Relaxed surfaces of LiMgSn2Ta3WO16 (P-421m)

Miller indices refer to the conventional cell with roughly a = 4.7 Å, c = 24.9 Å. A slab's termination, or an adsorbate's site, needn't be the most stable one. Unless it was free, the lattice is the bulk crystal's, which may come from another functional.

A (001) slab (2 Li, 2 Mg, 32 O, 4 Sn, 6 Ta and 2 W atoms), relaxed in r2SCAN:
48
Lattice="4.706 0 0 0 4.706 0 0 0 38.3286" pbc="T T F"
Li 2.353 0 7.682
O 0.96 1.393 7.678
O 3.746 3.313 7.678
W 0 2.353 8.76
O 3.364 1.011 9.205
O 1.342 3.695 9.205
Ta 2.353 0 10.54
O 0.936 1.417 10.606
O 3.77 3.289 10.606
O 3.299 0.946 12.025
O 1.407 3.76 12.025
Ta 0 2.353 12.086
Mg 2.353 0 13.649
O 0.892 1.461 13.625
O 3.814 3.245 13.625
Ta 0 2.353 15.137
O 3.319 0.966 15.213
O 1.387 3.74 15.213
Sn 2.353 0 16.724
O 0.904 1.449 16.73
O 3.802 3.257 16.73
O 3.267 0.914 18.353
Sn 0 2.353 18.369
O 1.439 3.792 18.353
Sn 2.353 0 19.959
O 0.914 1.439 19.976
O 3.792 3.267 19.976
O 3.257 0.904 21.599
Sn 0 2.353 21.604
O 1.449 3.802 21.599
O 0.966 1.387 23.116
O 3.74 3.319 23.116
Ta 2.353 0 23.192
O 3.245 0.892 24.704
Mg 0 2.353 24.68
O 1.461 3.814 24.704
Ta 2.353 0 26.242
O 0.946 1.407 26.303
O 3.76 3.299 26.303
O 3.289 0.936 27.723
O 1.417 3.77 27.723
Ta 0 2.353 27.789
O 1.011 1.342 29.124
O 3.695 3.364 29.124
W 2.353 0 29.568
Li 0 2.353 30.647
O 3.313 0.96 30.651
O 1.393 3.746 30.651

A (110) slab (8 Li, 8 Mg, 128 O, 16 Sn, 24 Ta and 8 W atoms), relaxed in r2SCAN:
192
Lattice="6.6553 0 0 0 24.9527 0 0 0 28.8057" pbc="T T F"
O 4.991 21.008 7.417
O 1.664 15.027 7.765
O 1.664 5.503 7.941
O 1.664 11.505 7.897
O 1.664 2.438 7.987
O 1.664 8.568 8.092
O 1.664 17.865 8.103
O 1.664 24.095 8.113
Li 1.664 13.331 8.527
Ta 1.664 16.291 8.987
Ta 1.664 3.97 9.084
Ta 1.664 7.011 9.139
W 1.664 10.272 9.1
Ta 4.991 20.935 9.142
Sn 1.664 0.828 9.173
O 3.748 0.821 9.18
O 6.235 0.821 9.18
O 3.683 3.934 9.195
O 6.3 3.934 9.195
O 3.704 7.116 9.189
O 6.279 7.116 9.189
O 3.631 9.903 9.178
O 6.352 9.903 9.178
O 3.774 16.38 9.229
O 6.209 16.38 9.229
O 3.68 13.634 9.277
O 6.303 13.634 9.277
O 3.726 19.353 9.322
O 6.257 19.353 9.322
O 3.716 22.594 9.338
O 6.267 22.594 9.338
Mg 1.664 19.292 9.444
Sn 4.991 2.446 9.477
Mg 4.991 5.52 9.49
Li 4.991 11.661 9.515
Sn 1.664 22.738 9.544
Sn 4.991 24.177 9.488
Ta 4.991 8.6 9.56
Ta 4.991 17.922 9.65
W 4.991 14.718 9.665
O 1.664 5.47 10.487
O 1.664 2.405 10.569
O 1.664 11.194 10.596
O 1.664 21.023 10.568
O 1.664 8.379 10.705
O 1.664 15.089 10.782
O 1.664 17.819 10.766
O 1.664 24.328 10.756
O 4.991 8.504 11.417
O 4.991 11.414 11.433
O 4.991 20.996 11.37
O 4.991 2.401 11.474
O 4.991 5.538 11.518
O 4.991 14.936 11.458
O 4.991 17.836 11.46
O 4.991 24.218 11.467
Mg 1.664 5.515 12.523
Li 1.664 11.687 12.531
W 1.664 14.561 12.514
Sn 1.664 2.455 12.615
Ta 1.664 8.622 12.578
O 0.333 13.434 12.602
O 2.995 13.434 12.602
Ta 1.664 17.88 12.593
O 0.29 3.948 12.669
O 3.038 3.948 12.669
O 0.219 9.919 12.746
O 3.108 9.919 12.746
O 0.405 19.454 12.697
O 2.922 19.454 12.697
Ta 1.664 20.946 12.715
O 0.397 22.542 12.652
O 2.931 22.542 12.652
Sn 4.991 22.49 12.661
O 0.364 0.836 12.803
O 2.963 0.836 12.803
Sn 4.991 0.818 12.841
Ta 4.991 4.023 12.775
O 0.315 7.119 12.769
O 3.012 7.119 12.769
W 4.991 10.361 12.832
O 0.314 16.419 12.76
O 3.014 16.419 12.76
Mg 4.991 19.5 12.751
Sn 1.664 24.192 12.768
Ta 4.991 7.04 12.903
Li 4.991 13.217 12.867
Ta 4.991 16.304 13.022
O 4.991 24.093 14.017
O 4.991 2.477 14.075
O 4.991 5.495 14.071
O 4.991 8.579 14.067
O 4.991 11.539 14.107
O 4.991 17.86 14.084
O 4.991 21.049 14.174
O 4.991 14.954 14.277
O 1.664 14.954 14.529
O 1.664 21.049 14.632
O 1.664 2.477 14.73
O 1.664 5.495 14.735
O 1.664 8.579 14.738
O 1.664 11.539 14.699
O 1.664 17.86 14.722
O 1.664 24.093 14.789
Ta 1.664 16.304 15.784
Ta 1.664 7.04 15.903
Li 1.664 13.217 15.939
Sn 1.664 0.818 15.964
O 3.692 0.836 16.003
O 6.291 0.836 16.003
Ta 1.664 4.023 16.031
O 3.643 7.119 16.037
O 6.34 7.119 16.037
W 1.664 10.361 15.974
O 3.642 16.419 16.046
O 6.341 16.419 16.046
Sn 4.991 24.192 16.038
O 3.617 3.948 16.137
O 6.366 3.948 16.137
O 3.547 9.919 16.06
O 6.436 9.919 16.06
Mg 1.664 19.5 16.055
O 3.733 19.454 16.109
O 6.25 19.454 16.109
Ta 4.991 20.946 16.09
Sn 1.664 22.49 16.145
Sn 4.991 2.455 16.191
Ta 4.991 8.622 16.227
O 3.66 13.434 16.203
O 6.323 13.434 16.203
Ta 4.991 17.88 16.213
O 3.724 22.542 16.154
O 6.259 22.542 16.154
Mg 4.991 5.515 16.283
Li 4.991 11.687 16.274
W 4.991 14.561 16.292
O 1.664 2.401 17.331
O 1.664 5.538 17.288
O 1.664 14.936 17.348
O 1.664 17.836 17.346
O 1.664 24.218 17.339
O 1.664 8.504 17.389
O 1.664 11.414 17.373
O 1.664 20.996 17.436
O 4.991 15.089 18.024
O 4.991 17.819 18.039
O 4.991 24.328 18.05
O 4.991 8.379 18.101
O 4.991 2.405 18.237
O 4.991 11.194 18.209
O 4.991 21.023 18.238
O 4.991 5.47 18.319
W 1.664 14.718 19.141
Ta 1.664 8.6 19.246
Ta 1.664 17.922 19.156
Sn 1.664 2.446 19.329
Mg 1.664 5.52 19.315
Li 1.664 11.661 19.291
Sn 4.991 22.738 19.262
Sn 1.664 24.177 19.318
Mg 4.991 19.292 19.361
O 0.352 13.634 19.529
O 2.976 13.634 19.529
O 0.398 19.353 19.483
O 2.929 19.353 19.483
O 0.388 22.594 19.467
O 2.939 22.594 19.467
O 0.42 0.821 19.625
O 2.907 0.821 19.625
Sn 4.991 0.828 19.633
O 0.355 3.934 19.61
O 2.972 3.934 19.61
O 0.376 7.116 19.617
O 2.952 7.116 19.617
O 0.303 9.903 19.628
O 3.024 9.903 19.628
O 0.447 16.38 19.577
O 2.881 16.38 19.577
Ta 4.991 3.97 19.722
Ta 4.991 7.011 19.666
W 4.991 10.272 19.706
Ta 1.664 20.935 19.664
Ta 4.991 16.291 19.819
Li 4.991 13.331 20.279
O 4.991 8.568 20.714
O 4.991 17.865 20.703
O 4.991 24.095 20.692
O 4.991 2.438 20.819
O 4.991 5.503 20.865
O 4.991 11.505 20.908
O 4.991 15.027 21.041
O 1.664 21.008 21.389

A (110) slab (8 Li, 8 Mg, 128 O, 16 Sn, 24 Ta and 8 W atoms), relaxed in r2SCAN:
192
Lattice="6.6553 0 0 0 24.9527 0 0 0 27.7551" pbc="T T F"
O 1.664 15.025 7.253
O 1.664 5.482 7.418
O 1.664 11.497 7.378
O 1.664 21.02 7.391
O 1.664 24.207 7.403
O 1.664 2.414 7.471
O 1.664 17.84 7.457
O 1.664 8.557 7.58
Li 1.664 13.332 8.012
Ta 1.664 16.334 8.43
Mg 1.664 19.487 8.517
Sn 1.664 22.556 8.493
Sn 1.664 0.766 8.645
Ta 1.664 3.931 8.555
Ta 1.664 6.98 8.616
W 1.664 10.257 8.575
O 3.751 0.802 8.714
O 6.232 0.802 8.714
O 3.684 3.922 8.675
O 6.299 3.922 8.675
O 3.704 7.102 8.665
O 6.279 7.102 8.665
O 3.636 9.895 8.656
O 6.347 9.895 8.656
O 3.677 13.666 8.736
O 6.306 13.666 8.736
O 3.77 16.441 8.695
O 6.213 16.441 8.695
O 3.785 22.538 8.737
O 6.198 22.538 8.737
O 3.77 19.474 8.792
O 6.213 19.474 8.792
Sn 4.991 2.436 8.969
Mg 4.991 5.505 8.967
Ta 4.991 8.582 9.035
Li 4.991 11.59 8.994
Sn 4.991 24.177 9.035
W 4.991 14.741 9.12
Ta 4.991 17.937 9.117
Ta 4.991 20.982 9.109
O 1.664 2.387 10.031
O 1.664 5.467 9.966
O 1.664 24.131 10.037
O 1.664 11.179 10.074
O 1.664 17.918 10.134
O 1.664 8.371 10.181
O 1.664 15.118 10.235
O 1.664 21.106 10.194
O 4.991 8.496 10.892
O 4.991 11.416 10.914
O 4.991 14.95 10.907
O 4.991 17.886 10.915
O 4.991 21.017 10.919
O 4.991 2.406 10.964
O 4.991 5.527 10.999
O 4.991 24.144 11.021
Mg 1.664 5.507 11.999
Ta 1.664 8.616 12.046
Li 1.664 11.687 12.002
W 1.664 14.58 11.961
Ta 1.664 17.893 11.954
Sn 1.664 24.168 12.047
Sn 1.664 2.443 12.071
O 0.331 13.454 12.054
O 2.997 13.454 12.054
Ta 1.664 20.939 12.057
O 0.362 0.817 12.166
O 2.966 0.817 12.166
O 0.289 3.937 12.151
O 3.039 3.937 12.151
O 0.315 7.115 12.246
O 3.013 7.115 12.246
O 0.218 9.916 12.223
O 3.11 9.916 12.223
O 0.306 16.433 12.182
O 3.022 16.433 12.182
O 0.395 19.432 12.157
O 2.933 19.432 12.157
O 0.365 22.538 12.198
O 2.963 22.538 12.198
Sn 4.991 0.823 12.334
Ta 4.991 4.022 12.255
W 4.991 10.357 12.312
Li 4.991 13.194 12.301
Ta 4.991 7.038 12.382
Mg 4.991 19.448 12.41
Sn 4.991 22.568 12.419
Ta 4.991 16.3 12.512
O 4.991 8.578 13.541
O 4.991 2.459 13.571
O 4.991 5.494 13.551
O 4.991 11.539 13.583
O 4.991 17.816 13.6
O 4.991 21.012 13.645
O 4.991 24.196 13.633
O 4.991 14.964 13.769
O 1.664 14.964 13.986
O 1.664 21.012 14.11
O 1.664 24.196 14.122
O 1.664 2.459 14.184
O 1.664 5.494 14.204
O 1.664 8.578 14.214
O 1.664 11.539 14.172
O 1.664 17.816 14.155
Ta 1.664 16.3 15.243
Mg 1.664 19.448 15.345
Sn 1.664 22.568 15.336
Sn 1.664 0.823 15.421
Ta 1.664 7.038 15.373
W 1.664 10.357 15.443
Ta 1.664 4.022 15.5
O 3.643 7.115 15.509
O 6.34 7.115 15.509
O 3.546 9.916 15.533
O 6.437 9.916 15.533
Li 1.664 13.194 15.454
O 3.69 0.817 15.589
O 6.293 0.817 15.589
O 3.616 3.937 15.604
O 6.366 3.937 15.604
O 3.633 16.433 15.573
O 6.35 16.433 15.573
O 3.723 19.432 15.598
O 6.26 19.432 15.598
O 3.693 22.538 15.557
O 6.29 22.538 15.557
Sn 4.991 2.443 15.684
Ta 4.991 8.616 15.709
O 3.658 13.454 15.702
O 6.325 13.454 15.702
Ta 4.991 20.939 15.698
Sn 4.991 24.168 15.709
Mg 4.991 5.507 15.756
Li 4.991 11.687 15.753
W 4.991 14.58 15.794
Ta 4.991 17.893 15.801
O 1.664 24.144 16.734
O 1.664 2.406 16.791
O 1.664 5.527 16.757
O 1.664 11.416 16.841
O 1.664 14.95 16.848
O 1.664 17.886 16.84
O 1.664 21.017 16.836
O 1.664 8.496 16.863
O 4.991 15.118 17.52
O 4.991 8.371 17.574
O 4.991 17.918 17.622
O 4.991 21.106 17.561
O 4.991 2.387 17.724
O 4.991 11.179 17.681
O 4.991 24.131 17.718
O 4.991 5.467 17.789
W 1.664 14.741 18.635
Ta 1.664 17.937 18.638
Ta 1.664 20.982 18.646
Ta 1.664 8.582 18.72
Sn 1.664 24.177 18.72
Sn 1.664 2.436 18.787
Mg 1.664 5.505 18.789
Li 1.664 11.59 18.761
O 0.423 0.802 19.041
O 2.904 0.802 19.041
O 0.35 13.666 19.019
O 2.978 13.666 19.019
O 0.442 19.474 18.963
O 2.886 19.474 18.963
O 0.458 22.538 19.018
O 2.87 22.538 19.018
Sn 4.991 0.766 19.11
O 0.356 3.922 19.08
O 2.972 3.922 19.08
Ta 4.991 6.98 19.139
O 0.376 7.102 19.09
O 2.952 7.102 19.09
O 0.308 9.895 19.099
O 3.019 9.895 19.099
O 0.443 16.441 19.061
O 2.885 16.441 19.061
Ta 4.991 3.931 19.2
W 4.991 10.257 19.18
Mg 4.991 19.487 19.238
Ta 4.991 16.334 19.325
Sn 4.991 22.556 19.262
Li 4.991 13.332 19.743
O 4.991 8.557 20.175
O 4.991 2.414 20.285
O 4.991 5.482 20.337
O 4.991 17.84 20.299
O 4.991 11.497 20.377
O 4.991 21.02 20.364
O 4.991 24.207 20.352
O 4.991 15.025 20.502

A (103) slab (6 Li, 6 Mg, 96 O, 12 Sn, 18 Ta and 6 W atoms), relaxed in r2SCAN with the first 60 atoms held:
144
Lattice="4.706 0 0 0 28.6698 0 0 0 28.5194" pbc="T T F"
Ta 2.353 13.246 11.802
O 3.245 15.02 11.78
O 1.417 11.488 11.882
Sn 0 18.434 12.033
O 3.792 20.302 12.04
O 0.966 16.643 12.13
O 3.319 25.633 12.293
O 1.439 21.974 12.383
Sn 2.353 23.843 12.39
O 3.77 2.119 12.541
Ta 0 0.361 12.622
O 0.892 27.257 12.644
O 1.338 3.529 12.878
Li 2.353 5.561 12.86
O 3.293 7.536 12.898
O 3.759 12.491 12.99
Ta 0 10.719 13.075
O 1.015 9.078 13.313
O 1.461 14.141 13.333
Ta 2.353 15.897 13.302
O 3.257 17.727 13.299
O 0.914 19.402 13.631
Sn 0 21.25 13.627
O 3.802 23.122 13.648
Mg 2.353 26.526 13.908
O 3.3 28.401 13.881
O 3.766 4.679 13.985
O 1.387 24.682 13.975
O 0.936 1.197 14.17
W 0 3.237 14.249
W 2.353 8.053 14.27
O 3.289 10.092 14.349
O 1.413 6.611 14.534
O 3.74 15.277 14.544
O 0.947 11.558 14.638
Mg 0 13.433 14.611
O 1.449 16.837 14.872
Sn 2.353 18.709 14.893
O 3.267 20.557 14.888
O 3.368 2.212 15.206
O 0.904 22.232 15.221
Ta 0 24.062 15.218
O 3.814 25.818 15.186
Ta 2.353 0.57 15.444
O 1.406 27.468 15.53
O 0.94 3.753 15.621
O 3.691 7.76 15.642
Li 0 5.729 15.659
Ta 2.353 10.928 15.897
O 3.245 12.702 15.876
O 1.417 9.171 15.978
Sn 0 16.116 16.129
O 3.792 17.985 16.136
O 0.966 14.326 16.226
O 3.319 23.316 16.389
O 1.439 19.657 16.479
Sn 2.353 21.526 16.486
O 3.77 28.471 16.637
O 0.892 24.939 16.739
Ta 0 26.713 16.718
O 3.714 12.207 7.452
O 1.188 14.015 7.606
O 2.867 16.902 7.801
O 1.137 19.231 7.808
O 4.113 22.606 7.801
Sn 0.134 20.83 8.212
Ta 2.1 15.225 8.611
Ta 4.675 12.785 8.75
Li 0.089 8.294 8.938
O 3.454 9.648 8.921
O 4.476 6.393 9.139
O 1.239 11.375 9.139
O 3.796 14.68 9.075
Ta 2.339 18.2 9.076
O 3.298 20.043 9.189
O 1.146 16.7 9.476
Sn 4.6 23.607 9.549
O 3.883 25.417 9.458
O 1.125 21.898 9.555
O 3.085 1.942 9.801
O 1.216 27.25 9.834
Mg 2.294 0.132 10.017
O 1.148 3.899 10.01
W 2.415 10.3 10.144
O 3.42 12.382 10.305
O 1.332 14.167 10.274
O 1.302 8.956 10.39
O 3.601 17.644 10.444
W 0.131 5.303 10.464
Mg 4.65 15.733 10.658
O 1.327 19.221 10.657
Sn 2.357 20.996 10.857
O 3.345 22.779 10.851
Ta 0.011 26.415 10.931
O 0.997 24.522 11.015
O 3.747 28.147 11.132
O 3.328 4.641 11.225
Ta 2.415 2.789 11.254
O 1.287 1.193 11.406
O 3.655 10.035 11.592
O 0.952 6.286 11.65
Li 0.207 8.064 11.882
Li 2.56 3.226 16.638
O 1.302 1.254 16.928
O 3.305 5.003 16.869
O 3.64 10.096 17.113
O 0.975 6.649 17.294
Ta 0.062 8.5 17.265
O 1.394 11.812 17.387
O 3.35 15.437 17.504
Ta 2.364 13.544 17.588
O 0.992 17.18 17.669
Sn 0.004 18.963 17.663
O 3.68 20.738 17.862
Mg 2.297 24.226 17.861
O 3.655 2.333 18.129
W 2.484 5.986 18.056
O 1.248 22.315 18.075
O 3.685 25.792 18.246
O 1.067 27.577 18.215
W 0.062 0.989 18.375
O 3.501 7.39 18.51
Mg 4.647 11.157 18.503
O 0.732 9.347 18.718
O 3.569 12.709 18.685
Sn 2.247 16.352 18.97
O 3.478 18.062 18.964
O 3.499 23.259 19.043
O 1.53 14.542 19.062
O 0.945 19.916 19.33
O 2.123 4.896 19.381
Ta 4.692 21.759 19.443
O 1.443 25.279 19.445
O 3.592 28.584 19.38
O 1.101 1.641 19.598
Li 2.442 2.996 19.581
Ta 2.322 27.174 19.769
Ta 4.453 24.734 19.909
Sn 2.487 19.129 20.308
O 1.76 17.353 20.719
O 3.49 20.728 20.711
O 0.514 23.057 20.719
O 3.541 25.944 20.913
O 1.361 27.752 21.067

A (100) slab (6 Li, 6 Mg, 96 O, 12 Sn, 18 Ta and 6 W atoms), relaxed in r2SCAN with the first 64 atoms held:
144
Lattice="4.706 0 0 0 24.9527 0 0 0 28.6959" pbc="T T F"
O 0.904 2.434 11.722
O 0.892 5.538 11.711
O 0.914 24.141 11.732
O 0.936 8.561 11.755
O 0.94 11.5 11.758
O 1.015 14.998 11.834
O 0.947 17.809 11.765
O 0.966 21 11.785
O 3.319 3.953 12.205
O 3.3 7.143 12.224
O 3.368 9.955 12.156
O 3.293 13.452 12.232
O 3.289 16.391 12.235
O 3.267 0.812 12.258
O 3.245 19.415 12.279
O 3.257 22.519 12.268
Sn 2.353 2.442 13.171
Mg 2.353 5.525 13.171
Ta 2.353 8.643 13.171
Li 2.353 11.714 13.171
W 2.353 14.577 13.171
Ta 2.353 17.881 13.171
Ta 2.353 20.928 13.171
Sn 2.353 24.159 13.171
O 1.439 0.812 14.085
O 1.387 3.953 14.138
O 1.406 7.143 14.118
O 1.413 13.452 14.111
O 1.417 16.391 14.108
O 1.461 19.415 14.064
O 1.449 22.519 14.075
O 1.338 9.955 14.187
O 3.691 14.998 14.509
O 3.802 2.434 14.621
O 3.814 5.538 14.632
O 3.77 8.561 14.588
O 3.766 11.5 14.585
O 3.759 17.809 14.577
O 3.74 21 14.558
O 3.792 24.141 14.611
Sn 0 0.794 15.524
Ta 0 4.025 15.524
Ta 0 7.071 15.524
W 0 10.375 15.524
Li 0 13.238 15.524
Ta 0 16.31 15.524
Mg 0 19.428 15.524
Sn 0 22.511 15.524
O 0.904 2.434 16.428
O 0.892 5.538 16.417
O 0.914 24.141 16.438
O 0.936 8.561 16.461
O 0.94 11.5 16.464
O 1.015 14.998 16.54
O 0.947 17.809 16.471
O 0.966 21 16.491
O 3.319 3.953 16.911
O 3.3 7.143 16.931
O 3.368 9.955 16.862
O 3.293 13.452 16.938
O 3.289 16.391 16.941
O 3.267 0.812 16.964
O 3.245 19.415 16.985
O 3.257 22.519 16.974
O 0.565 14.853 7.124
O 2.952 3.887 7.297
O 3.033 0.712 7.363
O 2.902 9.931 7.367
O 2.995 16.592 7.391
O 2.994 22.491 7.448
O 3.008 7.109 7.494
O 2.926 13.464 7.455
O 3.06 19.479 7.508
W 3.738 14.932 7.858
Li 3.005 11.601 8.027
Sn 2.409 2.403 8.332
Mg 2.373 5.45 8.318
Ta 2.491 8.562 8.433
Ta 2.524 21.025 8.497
Sn 2.396 24.193 8.455
Ta 2.398 17.988 8.621
O 1.294 19.534 9.231
O 1.295 22.52 9.24
O 1.292 0.774 9.264
O 1.191 7.1 9.314
O 1.128 16.746 9.334
O 1.256 3.858 9.371
O 1.181 9.901 9.467
O 3.938 14.919 9.714
O 3.711 2.397 9.929
O 3.713 8.591 9.93
O 3.778 11.602 9.864
O 3.73 21.013 9.881
O 3.737 24.114 9.95
O 3.73 5.519 9.951
O 3.625 17.906 9.97
Sn 4.695 0.843 10.81
Ta 4.673 4.05 10.758
Ta 0.032 7.065 10.785
W 0.007 10.38 10.751
Li 4.593 13.042 10.947
Ta 0.06 16.309 10.9
Mg 0.045 19.463 10.859
Sn 0.034 22.563 10.858
Li 2.24 11.911 17.749
Sn 2.387 2.39 17.838
Mg 2.398 5.489 17.837
Ta 2.413 8.644 17.796
W 2.36 14.573 17.945
Ta 2.385 17.888 17.911
Ta 2.32 20.903 17.938
Sn 2.342 24.11 17.886
O 1.384 0.839 18.746
O 1.272 7.047 18.726
O 1.377 19.433 18.745
O 1.377 3.94 18.815
O 1.425 13.351 18.832
O 1.36 16.362 18.766
O 1.358 22.555 18.767
O 1.585 10.034 18.982
O 3.535 15.052 19.229
O 3.609 21.095 19.325
O 3.481 8.207 19.362
O 3.544 17.853 19.382
O 3.645 24.179 19.432
O 3.648 2.433 19.456
O 3.647 5.418 19.465
Ta 0.045 6.965 20.075
Sn 0.043 0.76 20.241
Ta 0.171 3.927 20.199
Ta 0.138 16.391 20.263
Mg 0.02 19.503 20.378
Sn 0.056 22.55 20.364
Li 0.652 13.352 20.669
W 1.385 10.021 20.838
O 0.641 2.462 21.248
O 0.707 5.474 21.188
O 0.573 11.489 21.241
O 0.655 17.844 21.202
O 0.642 8.361 21.305
O 0.549 15.022 21.329
O 0.68 24.241 21.333
O 0.599 21.065 21.399
O 2.918 10.099 21.572

A (101) slab (6 Li, 6 Mg, 96 O, 12 Sn, 18 Ta and 6 W atoms), relaxed in r2SCAN with the first 72 atoms held:
144
Lattice="4.706 0 0 0 25.3926 0 0 0 30.2991" pbc="T T F"
O 3.759 16.368 11.739
Li 0 11.701 11.822
O 0.936 6.931 11.875
Sn 2.353 0.655 12.134
O 3.3 5.451 12.074
O 1.449 21.089 12.118
O 3.74 19.507 12.312
O 0.94 9.819 12.424
Ta 0 14.719 12.392
O 3.368 8.226 12.528
Mg 2.353 3.684 12.705
O 1.439 24.277 12.73
O 3.792 22.584 12.945
Mg 0 17.783 12.97
O 1.015 13.242 13.146
Ta 2.353 6.749 13.283
O 3.293 11.649 13.251
O 1.387 1.961 13.363
Sn 0 20.813 13.541
O 3.802 0.379 13.556
O 0.947 16.017 13.6
O 3.289 14.537 13.799
O 1.406 5.1 13.936
Li 2.353 9.767 13.852
O 3.814 3.427 14.143
Sn 0 23.992 14.141
O 0.966 19.149 14.21
W 2.353 12.581 14.383
O 3.245 17.5 14.402
O 1.338 7.85 14.524
Ta 0 1.775 14.739
O 3.77 6.406 14.66
O 0.914 22.245 14.741
Ta 2.353 15.827 14.995
O 3.257 20.552 14.966
O 1.413 11.301 15.098
O 3.766 9.295 15.201
O 0.904 0.044 15.333
Ta 0 4.768 15.304
O 1.417 14.19 15.639
Ta 2.353 18.821 15.56
O 3.267 23.744 15.558
O 3.691 12.746 15.775
O 0.892 3.096 15.897
W 0 8.015 15.916
O 3.319 1.447 16.089
O 1.461 17.169 16.156
Sn 2.353 21.996 16.159
Li 0 10.829 16.447
O 3.759 15.496 16.363
O 0.936 6.059 16.5
O 3.3 4.579 16.699
O 1.449 20.217 16.743
Sn 2.353 25.176 16.758
O 3.74 18.635 16.936
O 0.94 8.947 17.048
Ta 0 13.847 17.016
O 3.368 7.354 17.153
Mg 2.353 2.812 17.33
O 1.439 23.405 17.354
Mg 0 16.911 17.594
O 3.792 21.711 17.569
O 1.015 12.37 17.771
Ta 2.353 5.877 17.907
O 3.293 10.777 17.875
O 1.387 1.089 17.988
O 0.947 15.145 18.225
Sn 0 19.94 18.165
O 3.802 24.899 18.181
O 3.289 13.664 18.424
Li 2.353 8.895 18.477
O 1.406 4.228 18.56
O 2.947 6.257 7.458
O 2.855 9.126 7.863
O 4.298 13.193 8.099
O 4.126 23.385 8.178
Mg 2.21 4.655 8.281
O 1.188 3.053 8.585
Ta 2.491 7.569 8.653
O 3.861 1.161 8.81
O 2.857 15.512 8.992
Li 2.348 10.389 9.131
Sn 0.136 21.845 9.135
O 1.144 6.049 9.257
O 1.921 12.504 9.279
W 3.196 13.668 9.294
O 1.152 20.227 9.391
Sn 4.619 24.912 9.523
O 3.676 4.282 9.571
O 3.19 18.366 9.75
Ta 4.66 2.622 9.853
O 1.2 8.765 9.882
O 3.719 7.331 10.105
O 1.122 23.258 10.095
O 3.342 21.432 10.376
Ta 2.457 16.704 10.48
O 1.01 0.84 10.59
O 3.748 10.312 10.613
Ta 0.033 5.578 10.715
Ta 2.396 19.699 10.882
O 3.955 13.532 10.999
O 1.255 15.326 11.014
O 3.357 24.537 11.014
O 0.886 3.937 11.219
W 4.683 8.94 11.233
O 1.368 18.077 11.429
O 3.343 2.256 11.472
Sn 2.367 22.885 11.61
Sn 0.014 23.103 18.69
O 0.99 18.339 18.827
O 3.721 2.518 18.87
W 2.33 11.655 19.067
O 3.239 16.659 19.08
O 3.608 5.269 19.285
O 1.602 7.064 19.3
O 1.004 21.451 19.285
Ta 0.043 0.897 19.418
Ta 2.386 15.017 19.584
O 1.395 10.283 19.686
O 3.363 19.756 19.709
Ta 0.104 3.892 19.819
O 0.989 24.556 19.924
O 1.366 13.264 20.194
O 3.475 22.73 20.204
O 3.553 11.831 20.417
Ta 2.307 17.974 20.446
O 0.837 2.23 20.549
O 1.323 16.314 20.728
Sn 2.266 21.077 20.776
O 3.505 0.369 20.908
W 0.843 6.928 21.005
O 4.274 8.092 21.02
O 3.497 14.547 21.042
Li 4.701 10.207 21.168
Sn 2.489 24.143 21.164
O 0.504 5.084 21.308
O 1.508 19.435 21.489
Ta 0.138 13.027 21.646
O 3.541 17.543 21.714
Mg 4.563 15.941 22.018
O 1.773 22.604 22.121
O 1.945 7.403 22.2
O 0.502 11.469 22.436
O 0.594 14.339 22.841
